Relaxed point defects in CdIn2SiAs4 (I-42m)

Each is one defect in a periodic cell, named by the atoms that it adds and removes. Nearby atoms may have rearranged, and its site needn't be the most stable one. Unless it was free, the lattice is the bulk crystal's, which may come from another functional.

One As vacancy (As23Cd6In12Si6, charge +3), relaxed in r2SCAN:
47
Lattice="3.007 -9.0209 -5.7893 3.007 9.0209 -5.7893 9.0209 -3.007 5.7893" pbc="T T T"
In 6.049 -3.058 -8.667
As 7.41 -4.673 -7.155
As 4.663 -1.357 -7.179
As 10.603 -1.43 -7.097
As 4.621 4.591 -7.109
Si 6.01 -6.027 -5.839
Cd 8.984 -3.096 -5.773
Si 5.691 -0.315 -5.423
As 7.441 -7.302 -4.465
As 4.723 -4.562 -4.505
As 13.373 -1.421 -4.495
As 7.36 4.602 -4.459
As 4.61 7.356 -4.489
As 10.693 -4.609 -4.433
As 7.428 -1.391 -4.41
As 10.631 1.329 -4.449
As 4.609 1.405 -4.403
In 2.779 -5.66 -3.262
In 6.362 -9.248 -3.218
In 9.098 -5.993 -2.89
In 2.937 -0.024 -2.867
In 12.012 2.99 -2.89
In 9.013 5.977 -2.889
In 6.007 -2.997 -2.817
In 11.979 -2.958 -2.848
In 9.003 0.036 -2.834
In 6.065 2.97 -2.848
As 10.393 -7.67 -1.367
As 7.73 -4.335 -1.398
As 1.604 1.641 -1.359
As 4.377 -1.603 -1.337
As 10.385 -1.599 -1.317
As 7.665 1.643 -1.291
As 10.412 4.377 -1.348
Si 9.002 -9.021 -0.041
Cd 11.987 -6.011 -0.037
Si 3.023 -3.021 -0.034
Si 9.033 -2.978 0.028
Cd 6.039 0.001 0.003
Cd 11.969 -0.003 0.014
Si 9.057 3.028 0.031
Cd 6.299 -5.752 0.226
As 10.389 -4.402 1.336
As 7.621 -1.644 1.357
As 10.406 1.64 1.371
In 9.007 -0.006 2.87
Cd 9.031 -3.008 5.737

One As vacancy (As23Cd6In12Si6, charge -3), loosely relaxed in r2SCAN:
47
Lattice="3.007 -9.0209 -5.7893 3.007 9.0209 -5.7893 9.0209 -3.007 5.7893" pbc="T T T"
Cd 6.006 -0.024 -11.49
In 6.035 -2.856 -8.705
In 6.315 2.425 -8.563
As 10.512 -1.247 -7.347
As 7.406 -4.556 -7.191
As 4.811 4.481 -7.179
As 4.684 -1.303 -7.058
Cd 8.853 2.584 -6.107
Si 11.939 -0.054 -5.859
Si 6.053 -5.927 -5.814
Cd 3.046 -3.023 -5.79
Cd 9.034 -2.885 -5.84
Si 6.161 0.275 -5.839
Cd 3.059 3.035 -5.767
Si 5.994 5.992 -5.735
As 7.457 4.492 -4.579
As 7.398 -7.351 -4.502
As 10.659 -4.583 -4.488
As 13.356 -1.33 -4.486
As 10.602 1.336 -4.466
As 4.6 -4.707 -4.407
As 7.326 -1.373 -4.434
As 4.58 1.344 -4.371
As 4.774 7.546 -4.317
In 9.016 -5.966 -2.946
In 6.025 -3.072 -2.899
In 12.09 -3.003 -2.897
In 9.012 -0.083 -2.895
In 12.068 2.856 -2.874
In 5.997 3.012 -2.915
In 8.956 5.963 -2.937
In 2.967 -0.011 -2.828
In 5.779 -8.283 -2.541
As 10.356 -7.627 -1.357
As 7.649 1.618 -1.355
As 10.43 4.359 -1.363
As 7.626 -4.445 -1.283
As 4.375 -1.68 -1.336
As 10.429 -1.646 -1.309
As 1.615 1.664 -1.306
Si 9.031 -3.039 0.013
Cd 5.994 -0.025 -0.015
Si 9.023 3.016 -0.007
As 10.389 -4.431 1.384
As 7.65 -1.648 1.356
As 10.415 1.674 1.362
In 9.017 0.019 2.912

One As vacancy (As23Cd6In12Si6, charge +1), relaxed in r2SCAN:
47
Lattice="3.007 -9.0209 -5.7893 3.007 9.0209 -5.7893 9.0209 -3.007 5.7893" pbc="T T T"
In 6.048 -3.008 -8.733
In 6.435 2.647 -8.56
As 7.414 -4.624 -7.186
As 10.52 -1.241 -7.197
As 4.815 4.504 -7.206
As 4.598 -1.435 -7.147
Cd 9.063 -3.014 -5.874
Si 6.052 -5.978 -5.827
Cd 15.003 -3.005 -5.781
Si 12.021 -0.019 -5.794
Si 5.73 -0.272 -5.52
As 7.376 -7.38 -4.473
As 4.635 -4.676 -4.463
As 10.677 -4.614 -4.477
As 10.628 1.345 -4.454
As 7.374 4.613 -4.462
As 7.415 -1.398 -4.449
As 13.452 -1.344 -4.385
As 4.596 1.398 -4.434
As 4.665 7.448 -4.42
In 9.044 -6.02 -2.967
In 5.953 -3.03 -2.909
In 12.021 -2.977 -2.91
In 2.931 -0.014 -2.862
In 8.999 0.017 -2.852
In 12.089 2.926 -2.886
In 6.042 2.974 -2.872
In 8.964 6.057 -2.894
In 5.734 -8.659 -2.819
As 10.362 -7.667 -1.385
As 7.714 -4.326 -1.442
As 4.379 -1.614 -1.352
As 10.418 4.387 -1.395
As 10.41 -1.615 -1.343
As 7.641 1.63 -1.306
As 1.616 1.658 -1.341
Cd 12.042 0.063 -0.08
Cd 11.944 -6.109 0.035
Si 3.006 -3.006 -0.008
Si 9.03 -2.983 0.004
Cd 6.003 -0.024 0.019
Si 9.055 3.033 -0.014
Cd 6.231 -5.809 0.115
As 10.387 -4.4 1.33
As 7.638 -1.632 1.349
As 10.413 1.636 1.322
In 9.028 0.007 2.878

One As vacancy (As23Cd6In12Si6, charge -1), loosely relaxed in r2SCAN:
47
Lattice="3.007 -9.0209 -5.7893 3.007 9.0209 -5.7893 9.0209 -3.007 5.7893" pbc="T T T"
In 5.974 -2.934 -8.695
In 6.484 2.478 -8.551
As 7.389 -4.569 -7.174
As 10.516 -1.211 -7.226
As 4.832 4.414 -7.216
As 4.679 -1.309 -7.079
Si 6.043 -5.942 -5.82
Cd 3.047 -3 -5.793
Cd 14.98 -3.028 -5.762
Cd 9.005 -2.914 -5.813
Si 6.076 0.284 -5.838
Cd 3.052 3.027 -5.769
Si 6.002 5.949 -5.809
As 7.425 -7.364 -4.539
As 10.647 -4.596 -4.498
As 7.321 -1.332 -4.49
As 4.662 7.38 -4.456
As 4.613 -4.698 -4.42
As 13.421 -1.361 -4.375
As 4.518 1.33 -4.358
As 10.629 1.296 -4.427
As 7.346 4.571 -4.431
In 5.726 -8.649 -2.952
In 9.043 -6.021 -2.959
In 5.985 -2.995 -2.957
In 12.042 -3.04 -2.877
In 8.963 -0.097 -2.88
In 5.926 2.95 -2.875
In 12.101 2.865 -2.872
In 8.937 6.038 -2.881
In 2.929 -0.024 -2.811
As 10.401 -7.624 -1.352
As 7.682 -4.351 -1.416
As 7.64 1.619 -1.365
As 10.408 4.353 -1.399
As 4.369 -1.676 -1.337
As 10.414 -1.641 -1.311
As 1.592 1.658 -1.299
Si 9.026 -9.034 -0.023
Si 9.033 -3.023 0.023
Cd 6.026 -0.044 -0.031
Si 9.014 3.015 -0.021
Cd 6.226 -5.843 0.177
As 10.391 1.647 1.329
As 10.382 -4.433 1.371
As 7.632 -1.657 1.361
In 9.022 0.002 2.892

One As vacancy (As23Cd6In12Si6, charge +2, atomic moments summing to 0.4 μB), relaxed in r2SCAN:
47
Lattice="3.007 -9.0209 -5.7893 3.007 9.0209 -5.7893 9.0209 -3.007 5.7893" pbc="T T T"
In 5.995 -3.027 -8.658
As 7.389 -4.653 -7.15
As 4.651 -1.37 -7.128
As 10.613 -1.433 -7.086
As 4.606 4.598 -7.092
Si 6.004 -6.026 -5.837
Cd 8.951 -3.06 -5.739
Si 5.968 -0.032 -5.717
Cd 2.977 2.967 -5.728
As 7.44 -7.312 -4.465
As 4.712 -4.594 -4.468
As 13.361 -1.429 -4.474
As 4.606 7.355 -4.472
As 10.672 -4.62 -4.448
As 7.391 -1.378 -4.426
As 10.632 1.322 -4.437
As 4.618 1.364 -4.411
As 7.353 4.598 -4.443
In 6.341 -9.236 -3.184
In 2.793 -5.715 -3.194
In 9.087 -5.989 -2.88
In 6.009 -2.959 -2.85
In 2.974 -0.021 -2.888
In 8.995 -0.023 -2.861
In 6.001 2.962 -2.868
In 12.007 2.991 -2.888
In 9.014 5.977 -2.891
In 11.999 -3.02 -2.837
As 10.399 -7.66 -1.352
As 7.704 -4.33 -1.398
As 1.609 1.627 -1.363
As 4.37 -1.612 -1.33
As 10.4 -1.616 -1.319
As 7.656 1.635 -1.337
As 10.402 4.371 -1.337
Si 9.01 -9.017 -0.029
Cd 12.007 -6.012 -0.008
Si 3.024 -3.022 -0.02
Si 9.034 -2.987 0.024
Cd 6.044 0 -0.01
Si 9.029 3.005 0.019
Cd 6.278 -5.773 0.222
As 10.386 -4.403 1.349
As 7.625 -1.644 1.357
As 10.395 1.63 1.357
In 9.009 -0.006 2.882
Cd 9.026 -3.007 5.75

One As vacancy (As23Cd6In12Si6, charge -2, atomic moments summing to 0.5 μB), relaxed in r2SCAN:
47
Lattice="3.007 -9.0209 -5.7893 3.007 9.0209 -5.7893 9.0209 -3.007 5.7893" pbc="T T T"
Cd 6.024 -0.026 -11.458
In 6.015 -2.883 -8.704
In 6.359 2.4 -8.262
As 10.602 -1.301 -7.257
As 7.371 -4.575 -7.18
As 4.796 4.52 -7.156
As 4.594 -1.371 -7.072
Cd 8.983 -2.895 -5.851
Si 5.943 0.282 -5.911
Si 6.032 -5.956 -5.789
Si 12.033 -0.066 -5.793
Cd 3.01 3.063 -5.79
Cd 3.041 -3.105 -5.727
Si 6.014 6.013 -5.736
As 7.445 4.491 -4.578
As 7.447 -7.362 -4.527
As 10.635 -4.579 -4.52
As 7.291 -1.274 -4.545
As 10.617 1.334 -4.497
As 4.497 1.377 -4.369
As 4.588 -4.79 -4.322
As 13.448 -1.343 -4.346
As 4.788 7.523 -4.282
In 9.045 -5.978 -2.95
In 6.004 -3.005 -2.989
In 8.991 5.947 -2.954
In 12.039 -3.029 -2.906
In 8.975 -0.051 -2.937
In 12.064 2.889 -2.9
In 5.967 3.01 -2.922
In 2.933 -0.019 -2.819
In 5.952 -8.408 -2.578
As 7.65 -4.365 -1.387
As 4.381 -1.665 -1.354
As 10.402 -1.623 -1.354
As 7.642 1.638 -1.381
As 10.379 -7.643 -1.349
As 1.597 1.649 -1.293
As 10.45 4.37 -1.349
Cd 5.976 -6.289 -0.362
Si 9.035 -3.02 -0.009
Cd 6.025 -0.036 -0.047
Si 9.014 3.026 -0.022
As 7.656 -1.646 1.342
As 10.393 -4.426 1.351
As 10.389 1.679 1.352
In 9.024 0.009 2.907

One As vacancy (As23Cd6In12Si6, charge -4, atomic moments summing to 0.5 μB), relaxed in r2SCAN:
47
Lattice="3.007 -9.0209 -5.7893 3.007 9.0209 -5.7893 9.0209 -3.007 5.7893" pbc="T T T"
Cd 6 0.003 -11.457
In 6.025 -2.886 -8.706
In 6.338 2.458 -8.275
In 8.657 0.537 -8.239
As 10.583 -1.275 -7.321
As 7.398 -4.58 -7.168
As 4.754 4.584 -7.212
As 4.681 -1.316 -7.077
Cd 8.727 2.611 -6.154
Si 6.254 0.275 -5.974
Si 6.043 -5.953 -5.773
Cd 3.075 -3.041 -5.772
Cd 9.049 -2.892 -5.841
Si 11.982 -0.068 -5.835
Cd 3.09 3.055 -5.79
Si 5.959 6.022 -5.761
As 7.425 4.529 -4.58
As 10.658 -4.6 -4.478
As 7.327 -1.382 -4.457
As 4.639 1.335 -4.453
As 10.583 1.368 -4.526
As 7.34 -7.4 -4.425
As 4.582 -4.747 -4.365
As 13.439 -1.262 -4.405
As 4.756 7.532 -4.315
In 9 -5.991 -2.937
In 6.043 -3.088 -2.91
In 12.12 -2.992 -2.925
In 9.019 -0.07 -2.936
In 3.013 0.006 -2.877
In 12.018 2.913 -2.907
In 5.982 3.013 -2.933
In 8.963 5.969 -2.947
As 10.379 -7.631 -1.353
As 4.388 -1.672 -1.35
As 7.644 1.617 -1.372
As 7.629 -4.454 -1.269
As 10.449 -1.623 -1.343
As 1.635 1.642 -1.316
As 10.413 4.386 -1.343
Si 9.049 -3.019 -0.025
Cd 5.965 0.006 0.007
Si 9.015 3.013 -0.014
As 7.656 -1.645 1.331
As 10.407 1.656 1.348
As 10.397 -4.408 1.357
In 9.024 0.001 2.912

One Cd vacancy (As24Cd5In12Si6, charge -2), relaxed in r2SCAN:
47
Lattice="3.007 -9.0209 -5.7893 3.007 9.0209 -5.7893 9.0209 -3.007 5.7893" pbc="T T T"
In 6.078 -2.945 -8.804
In 8.944 -0.084 -8.787
In 5.937 2.937 -8.798
As 7.39 -4.601 -7.177
As 4.641 -1.381 -7.184
As 10.662 -1.334 -7.18
As 7.375 1.364 -7.19
As 4.675 4.615 -7.163
Si 6.005 -6.008 -5.849
Cd 9.059 -2.997 -5.841
Si 6.001 0.002 -5.809
Cd 9.001 2.98 -5.807
Si 12.032 0.007 -5.74
Si 6.015 5.998 -5.736
As 13.503 -1.495 -4.692
As 4.525 7.487 -4.7
As 4.647 -4.644 -4.457
As 10.657 -4.647 -4.454
As 7.394 -1.381 -4.469
As 7.362 -7.375 -4.448
As 4.614 1.353 -4.43
As 10.65 1.418 -4.409
As 7.436 4.622 -4.412
In 12.097 -2.943 -2.993
In 9.021 -6.019 -2.906
In 6.01 -3.007 -2.896
In 9.018 0 -2.893
In 6.014 2.997 -2.894
In 2.937 0.06 -2.796
In 11.968 3.073 -2.768
In 9.099 5.937 -2.782
As 10.416 -1.653 -1.368
As 10.387 -7.646 -1.346
As 7.653 -4.382 -1.344
As 4.373 -1.652 -1.342
As 7.621 1.599 -1.327
As 1.519 1.515 -1.117
As 10.518 4.494 -1.088
Cd 12.026 -6.005 -0.01
Si 9.035 -3.005 0.028
Cd 5.99 -0.031 0.037
Cd 12.028 0.016 -0.012
Si 9.037 3.003 -0.022
As 10.396 -4.392 1.385
As 7.653 -1.644 1.39
As 10.37 1.604 1.372
In 9.088 -0.069 2.998

One Si vacancy (As24Cd6In12Si5, charge -4), loosely relaxed in r2SCAN:
47
Lattice="3.007 -9.0209 -5.7893 3.007 9.0209 -5.7893 9.0209 -3.007 5.7893" pbc="T T T"
Cd 5.989 -0.012 -11.49
In 5.878 -2.928 -8.597
In 8.955 0.141 -8.606
As 7.383 -4.602 -7.136
As 10.632 -1.363 -7.137
As 4.661 4.622 -7.127
As 4.813 -1.204 -6.974
As 7.226 1.22 -7.006
Cd 8.921 2.909 -5.935
Si 6.01 -5.971 -5.79
Si 12.034 -0.019 -5.764
Cd 8.934 -2.928 -5.645
Cd 3.108 2.934 -5.631
As 7.25 -1.23 -4.584
As 4.785 1.213 -4.594
As 7.403 -7.399 -4.49
As 4.641 -4.587 -4.46
As 10.66 -4.634 -4.479
As 7.367 4.614 -4.458
As 13.396 -1.359 -4.362
As 10.626 1.351 -4.446
As 4.652 7.386 -4.384
In 6.163 -2.947 -2.973
In 8.982 -0.185 -2.966
In 3.072 0.144 -2.967
In 5.849 2.945 -2.976
In 9.021 -6.01 -2.918
In 12.043 2.967 -2.898
In 8.974 6.003 -2.897
In 3.165 -6.054 -2.825
In 12.1 -3.141 -2.789
As 7.66 1.631 -1.458
As 4.376 -1.642 -1.417
As 10.397 4.375 -1.35
As 10.397 -7.639 -1.336
As 7.643 -4.414 -1.316
As 10.437 -1.645 -1.307
As 1.603 1.624 -1.309
Cd 12.11 -5.915 -0.164
Cd 6.025 -0.004 -0.106
Si 3.012 -2.971 0
Si 9.05 -3.029 0.013
Si 8.989 2.973 -0.031
As 7.631 -1.644 1.336
As 10.393 1.626 1.318
As 10.421 -4.389 1.37
In 9.019 -0.001 2.897

One Si vacancy (As24Cd6In12Si5, charge -3, atomic moments summing to 0.5 μB), relaxed in r2SCAN:
47
Lattice="3.007 -9.0209 -5.7893 3.007 9.0209 -5.7893 9.0209 -3.007 5.7893" pbc="T T T"
Cd 5.995 -0.001 -11.491
In 5.861 -2.929 -8.624
As 7.363 -4.589 -7.159
As 10.62 -1.345 -7.147
As 4.684 4.599 -7.129
As 4.773 -1.23 -7.009
As 7.251 1.235 -7.022
Si 6.016 -5.962 -5.788
Si 12.028 -0.017 -5.762
Si 6.006 6.031 -5.757
Cd 8.92 -2.907 -5.745
Cd 3.123 2.912 -5.716
As 7.408 -7.394 -4.503
As 4.636 -4.57 -4.477
As 10.629 -4.616 -4.499
As 7.237 -1.209 -4.499
As 4.817 1.182 -4.522
As 7.372 4.592 -4.454
As 13.389 -1.353 -4.363
As 10.625 1.364 -4.448
As 4.645 7.385 -4.376
In 9.02 -6.007 -2.925
In 6.107 -2.951 -2.933
In 8.997 -0.115 -2.927
In 3.066 0.104 -2.931
In 5.899 2.948 -2.935
In 12.045 2.966 -2.888
In 8.973 5.994 -2.889
In 5.946 -8.865 -2.839
In 3.181 -6.063 -2.846
In 12.097 -3.153 -2.83
As 4.359 -1.655 -1.377
As 7.667 1.634 -1.413
As 10.385 -7.641 -1.34
As 7.655 -4.402 -1.322
As 10.454 -1.666 -1.323
As 1.613 1.628 -1.308
As 10.403 4.376 -1.34
Cd 5.927 -6.102 -0.173
Cd 12.092 -5.919 -0.184
Cd 6.026 -0.015 -0.084
Si 9.051 -3.022 0.02
Si 9.002 2.985 -0.014
As 7.632 -1.648 1.348
As 10.408 1.597 1.304
As 10.426 -4.397 1.367
In 9.021 0.001 2.901

One In vacancy (As24Cd6In11Si6, charge -3), relaxed in r2SCAN:
47
Lattice="3.007 -9.0209 -5.7893 3.007 9.0209 -5.7893 9.0209 -3.007 5.7893" pbc="T T T"
In 6.016 -2.965 -8.697
In 8.925 0.1 -8.581
As 4.891 4.528 -7.368
As 7.095 1.487 -7.335
As 7.411 -4.636 -7.171
As 10.642 -1.356 -7.161
As 4.609 -1.413 -7.085
Cd 3.163 3.096 -5.952
Cd 8.866 2.883 -5.941
Cd 9.032 -3.001 -5.8
Si 6.098 -0.005 -5.829
Si 5.9 6.016 -5.839
Si 6 -5.931 -5.744
Cd 3.108 -3.158 -5.66
Si 12.049 -0.063 -5.721
Cd 14.924 -2.836 -5.632
As 4.649 1.346 -4.484
As 10.627 1.413 -4.483
As 7.369 4.657 -4.515
As 7.384 -7.392 -4.445
As 10.678 -4.625 -4.417
As 7.368 -1.425 -4.408
As 4.631 7.463 -4.443
As 4.507 -4.923 -4.249
As 13.53 -1.085 -4.201
In 5.909 -3.122 -2.967
In 9.016 -6.015 -2.876
In 12.148 -2.932 -2.948
In 2.998 -0.001 -2.907
In 9.051 -0.023 -2.917
In 6.022 3.006 -2.944
In 8.989 5.996 -2.909
In 12.077 2.933 -2.804
As 4.375 -1.648 -1.354
As 7.662 1.634 -1.364
As 10.389 -7.654 -1.319
As 7.609 -4.394 -1.336
As 10.434 -1.642 -1.345
As 1.652 1.636 -1.32
As 10.422 4.428 -1.317
Si 9.038 -3.025 -0.004
Cd 6 -0.007 -0.012
Si 9.035 3.028 0.005
As 10.392 -4.429 1.342
As 7.659 -1.638 1.346
As 10.432 1.611 1.302
In 9.044 0.011 2.915

One In vacancy (As24Cd6In11Si6, charge -2, atomic moments summing to 0.5 μB), loosely relaxed in r2SCAN:
47
Lattice="3.007 -9.0209 -5.7893 3.007 9.0209 -5.7893 9.0209 -3.007 5.7893" pbc="T T T"
In 6.016 -2.974 -8.701
In 8.964 0.061 -8.662
As 4.853 4.522 -7.341
As 7.396 -4.628 -7.16
As 10.635 -1.37 -7.155
As 7.242 1.442 -7.219
As 4.59 -1.429 -7.102
Cd 8.939 2.98 -5.874
Cd 3.126 3.088 -5.931
Si 5.993 -5.957 -5.769
Cd 9.026 -3.01 -5.801
Si 12.05 -0.052 -5.753
Si 6.013 -0.007 -5.811
Si 5.942 6.008 -5.837
Cd 3.087 -3.155 -5.659
Cd 14.91 -2.822 -5.637
As 7.401 -7.382 -4.454
As 4.615 1.366 -4.458
As 10.62 1.382 -4.477
As 7.367 4.659 -4.467
As 4.606 7.438 -4.476
As 10.683 -4.625 -4.431
As 7.369 -1.41 -4.438
As 4.507 -4.934 -4.252
As 13.516 -1.062 -4.186
In 5.898 -3.106 -2.984
In 12.128 -2.934 -2.958
In 9.034 -6.009 -2.884
In 2.989 -0.013 -2.895
In 9.026 -0.032 -2.906
In 6.008 3.001 -2.92
In 9.013 6.003 -2.907
In 12.066 2.944 -2.843
As 7.632 -4.37 -1.365
As 4.388 -1.64 -1.354
As 7.655 1.634 -1.361
As 10.402 -7.658 -1.332
As 10.427 -1.642 -1.349
As 1.634 1.623 -1.333
As 10.434 4.425 -1.314
Si 9.037 -3.013 -0.005
Cd 6.012 -0.01 -0.013
Si 9.037 3.024 -0.006
As 10.395 -4.423 1.339
As 7.66 -1.631 1.345
As 10.43 1.62 1.302
In 9.05 0.007 2.897

One interstitial As atom (As25Cd6In12Si6, charge +1), loosely relaxed in r2SCAN:
49
Lattice="3.007 -9.0209 -5.7893 3.007 9.0209 -5.7893 9.0209 -3.007 5.7893" pbc="T T T"
In 5.961 -3.08 -8.783
In 8.992 -0.035 -8.734
As 4.932 4.914 -7.503
As 7.362 -4.669 -7.224
As 4.634 -1.443 -7.162
As 7.377 1.32 -7.189
As 10.578 -1.382 -7.135
Cd 4.108 3.092 -6.029
Si 6.006 -6.001 -5.827
Cd 9.017 -3.095 -5.836
Cd 14.98 -2.998 -5.758
Si 6.133 -0.163 -5.834
Cd 8.936 2.967 -5.823
Si 11.904 0.001 -5.741
As 7.343 -7.378 -4.456
As 4.652 -4.603 -4.523
As 7.471 -1.499 -4.453
As 7.352 4.658 -4.513
As 4.594 7.363 -4.506
As 13.321 -1.366 -4.429
As 4.845 1.143 -4.446
As 10.542 1.377 -4.41
As 10.596 -4.567 -4.337
In 3.103 -6.075 -3.049
In 2.859 0.101 -2.996
In 5.991 3.012 -2.969
In 8.923 -6 -2.88
In 5.934 -2.964 -2.893
In 8.879 0.081 -2.896
In 11.89 3.034 -2.898
In 8.915 6.002 -2.887
In 12.027 -2.931 -2.77
As 7.505 -4.399 -1.359
As 4.377 -1.456 -1.419
As 10.157 -1.604 -1.271
As 1.552 1.654 -1.317
As 7.549 1.707 -1.34
As 10.331 4.421 -1.319
As 10.237 -7.596 -1.238
Si 3.086 -2.884 -0.073
Cd 11.965 -5.992 0.01
Si 8.825 -3.048 0.041
Cd 5.979 0.067 -0.003
Si 8.87 3.117 -0.016
As 10.894 -0.45 0.76
As 10.278 -4.379 1.323
As 7.483 -1.627 1.364
As 9.968 1.714 1.49
In 8.745 -0.071 3.078

One interstitial As atom (As25Cd6In12Si6, charge +3), loosely relaxed in r2SCAN:
49
Lattice="3.007 -9.0209 -5.7893 3.007 9.0209 -5.7893 9.0209 -3.007 5.7893" pbc="T T T"
In 5.899 -3.09 -8.614
As 4.496 4.632 -7.21
As 7.363 -4.657 -7.116
As 4.648 -1.389 -7.077
As 7.436 1.345 -7.071
As 10.569 -1.265 -6.982
Si 5.838 6.052 -5.862
Si 5.982 -6.037 -5.814
Cd 8.942 -3.052 -5.721
Si 5.999 -0.047 -5.698
Si 12.258 -0.183 -5.639
As 4.347 7.295 -4.558
As 7.384 -7.436 -4.514
As 4.633 -4.643 -4.481
As 4.603 1.388 -4.493
As 10.614 -4.646 -4.418
As 7.351 -1.424 -4.387
As 10.739 1.163 -4.399
As 13.548 -1.57 -4.301
As 7.071 4.83 -4.283
In 5.746 -9.058 -3.266
In 9.033 -6.124 -2.899
In 3.01 -5.914 -2.916
In 5.936 -3.028 -2.882
In 3.005 -0.008 -2.941
In 5.911 2.929 -2.851
In 11.994 -3.087 -2.808
In 8.926 -0.066 -2.834
As 7.671 -4.389 -1.383
As 4.305 -1.652 -1.36
As 1.634 1.621 -1.415
As 7.62 1.644 -1.368
As 10.237 4.454 -1.428
As 10.441 -7.73 -1.281
As 10.37 -1.65 -1.341
As 7.035 -7.687 -0.994
Cd 5.64 -5.355 -0.067
Cd 5.991 -0.03 -0.102
Cd 11.994 -6.011 0.03
Si 8.988 -2.986 0.023
Cd 11.955 0.003 -0.007
Si 8.971 3.034 -0.006
As 10.373 -4.362 1.317
As 7.6 -1.593 1.306
As 10.343 1.637 1.316
In 8.919 -5.889 2.833
In 5.911 -2.856 2.836
In 9.014 -0.014 2.86
Cd 8.966 -2.994 5.596

One interstitial As atom (As25Cd6In12Si6, charge -1), loosely relaxed in r2SCAN:
49
Lattice="3.007 -9.0209 -5.7893 3.007 9.0209 -5.7893 9.0209 -3.007 5.7893" pbc="T T T"
In 5.964 -2.997 -8.785
As 7.459 -4.525 -7.264
As 7.517 1.25 -7.227
As 4.646 4.625 -7.247
As 4.657 -1.409 -7.148
As 10.172 -0.82 -6.331
Si 6.041 -5.827 -5.896
Si 5.99 5.944 -5.871
Cd 9.153 -3.15 -5.752
Si 6.077 -0.037 -5.827
Si 12.079 0.13 -5.459
As 4.398 7.304 -4.784
As 7.331 4.386 -4.699
As 7.287 -7.293 -4.597
As 4.659 -4.562 -4.464
As 4.672 1.353 -4.524
As 10.68 -4.763 -4.364
As 7.415 -1.406 -4.446
As 13.52 -1.336 -4.358
As 10.751 1.573 -4.17
In 5.795 -9.124 -3.344
In 8.915 5.734 -3.183
In 8.946 -6.138 -2.883
In 3.156 -6.026 -2.853
In 6.028 -2.966 -2.87
In 12.102 -3.033 -2.945
In 3.072 0.017 -2.921
In 9.02 0.036 -2.905
In 6.016 2.948 -2.924
As 8.173 -9.928 -2.722
As 1.703 1.753 -1.468
As 7.689 -4.384 -1.384
As 10.468 -1.636 -1.448
As 10.379 -7.661 -1.264
As 4.385 -1.628 -1.317
As 7.605 1.59 -1.317
As 10.263 4.514 -1.297
Cd 11.987 -11.789 -0.195
Cd 6.197 -6.187 -0.105
Si 9.139 -3.015 -0.086
Cd 12.056 0 -0.064
Cd 12.011 -6.008 0.008
Si 9.014 2.973 0.001
Cd 6.002 -0.04 0.117
As 7.703 -1.779 1.255
As 10.36 1.553 1.31
As 10.447 -4.356 1.351
In 8.895 -0.042 2.86
In 9.038 -5.776 3.069

One interstitial As atom (As25Cd6In12Si6, charge -3), relaxed in r2SCAN:
49
Lattice="3.007 -9.0209 -5.7893 3.007 9.0209 -5.7893 9.0209 -3.007 5.7893" pbc="T T T"
In 5.766 -3.256 -9.046
As 7.225 -4.59 -7.288
As 4.81 4.637 -7.197
As 4.772 -1.333 -7.114
As 10.561 -1.304 -7.119
As 7.416 1.411 -7.048
Cd 8.602 -2.709 -6.05
Cd 3.433 2.611 -6.118
Si 6.012 -6.007 -5.848
Cd 14.987 -2.936 -5.758
Si 6.04 0.025 -5.665
Cd 9.077 2.985 -5.702
Si 11.939 -0.031 -5.633
As 10.231 -4.318 -4.882
As 4.623 -4.626 -4.527
As 7.359 -7.316 -4.429
As 7.445 4.681 -4.375
As 4.605 7.376 -4.439
As 13.297 -1.449 -4.297
As 7.388 -1.285 -4.275
As 10.591 1.333 -4.253
As 4.724 1.36 -4.288
As 12.024 -6.136 -3.135
In 3.087 -6.071 -2.959
In 9.167 -5.915 -2.976
In 11.839 -3.297 -2.991
In 5.968 -8.96 -2.915
In 6.013 -3.062 -2.885
In 2.952 -0.021 -2.874
In 6.053 3.08 -2.775
In 9.038 6.08 -2.756
In 11.983 2.981 -2.721
In 9.035 -0.001 -2.608
As 1.567 1.678 -1.397
As 10.247 -7.83 -1.31
As 7.649 -4.445 -1.328
As 10.408 -1.843 -1.33
As 4.405 -1.628 -1.334
As 7.59 1.667 -1.176
As 10.335 4.379 -1.21
Cd 11.955 -6.024 -0.165
Si 3.049 -2.985 0.041
Si 8.969 -3.055 0.075
Cd 5.964 -0.01 0.09
Si 8.95 3.02 0.264
As 10.733 1.273 0.545
As 10.351 -4.471 1.388
As 7.665 -1.605 1.42
In 9.293 0.187 2.607

One interstitial As atom (As25Cd6In12Si6, charge +2, atomic moments summing to 0.5 μB), loosely relaxed in r2SCAN:
49
Lattice="3.007 -9.0209 -5.7893 3.007 9.0209 -5.7893 9.0209 -3.007 5.7893" pbc="T T T"
In 6.012 -3.05 -8.749
In 8.983 -0.02 -8.717
As 4.875 4.903 -7.461
As 7.365 -4.655 -7.183
As 4.619 -1.439 -7.166
As 7.358 1.352 -7.184
As 10.576 -1.376 -7.136
Cd 4.133 3.052 -5.992
Si 6.091 -0.123 -5.859
Si 5.993 -6 -5.817
Cd 9.016 -3.061 -5.817
Cd 14.964 -2.99 -5.755
Si 11.918 0.007 -5.766
Cd 8.942 2.984 -5.827
As 7.327 -7.376 -4.453
As 4.637 -4.593 -4.527
As 7.422 -1.447 -4.455
As 7.355 4.661 -4.509
As 4.594 7.391 -4.501
As 10.614 -4.599 -4.372
As 13.326 -1.347 -4.439
As 4.796 1.131 -4.357
As 10.552 1.385 -4.444
In 3.088 -6.05 -3.047
In 8.919 -5.991 -2.906
In 5.931 -2.972 -2.907
In 2.819 0.014 -2.897
In 8.905 0.084 -2.918
In 11.871 3.042 -2.922
In 6.001 3.051 -2.933
In 8.921 6.015 -2.887
In 12.046 -2.964 -2.832
As 7.515 -4.389 -1.379
As 4.39 -1.493 -1.388
As 7.559 1.68 -1.353
As 10.242 -7.578 -1.273
As 10.191 -1.628 -1.309
As 1.537 1.664 -1.312
As 10.337 4.427 -1.333
Si 8.896 3.093 -0.051
Cd 11.96 -5.998 -0.001
Si 8.828 -3.05 0.027
Si 3.064 -2.891 -0.048
Cd 5.969 0.076 0.007
As 10.859 -0.584 0.821
As 10.278 -4.388 1.311
As 7.501 -1.618 1.352
As 10.094 1.692 1.429
In 8.767 -0.041 3.059
